Relaxed structures from a DFT study of gaseous InMe(OEt); name: ethoxo(methyl)indium

They can include metastable forms and fragments. An ion may have rearranged or come apart. Learned potentials proposed many of the starting structures.

The neutral form of InMe(OEt) (3 C, 8 H, 1 In and 1 O atoms, doublet), relaxed in ωB97X-D3(BJ):
13
pbc="F F F"
In 0.318 0.984 1.145
C 0.508 3.082 0.573
H 0.044 3.721 1.339
H -0.009 3.203 -0.39
H 1.571 3.346 0.473
C 0.329 -2.231 -0.479
C -0.942 -1.408 -0.299
O -0.692 -0.024 -0.269
H 0.86 -1.922 -1.393
H 0.103 -3.308 -0.554
H 1.01 -2.087 0.379
H -1.47 -1.744 0.618
H -1.63 -1.611 -1.142

The cation of InMe(OEt) (3 C, 8 H, 1 In and 1 O atoms, charge +1, singlet), relaxed in ωB97X-D3(BJ):
13
pbc="F F F"
In -0.758 0.686 0.627
C -0.377 1.737 2.373
H -1.235 1.611 3.049
H -0.238 2.797 2.12
H 0.534 1.329 2.832
C 0.974 -1.065 -1.08
C -0.405 -1.021 -1.713
O -1.315 -0.197 -0.956
H 1.423 -0.052 -1.041
H 1.677 -1.691 -1.65
H 0.927 -1.499 -0.061
H -0.847 -2.028 -1.768
H -0.36 -0.607 -2.732

The anion of InMe(OEt) (3 C, 8 H, 1 In and 1 O atoms, charge -1, singlet), relaxed in ωB97X-D3(BJ):
13
pbc="F F F"
In 0.114 2.379 0.64
C -0.835 0.723 1.911
H -0.915 1.069 2.96
H -0.258 -0.222 1.906
H -1.859 0.486 1.557
C 1.041 -1.051 -0.972
C -0.118 -0.091 -1.269
O 0.252 1.238 -1.158
H 1.888 -0.843 -1.648
H 0.741 -2.11 -1.095
H 1.393 -0.909 0.063
H -0.962 -0.359 -0.592
H -0.484 -0.31 -2.302
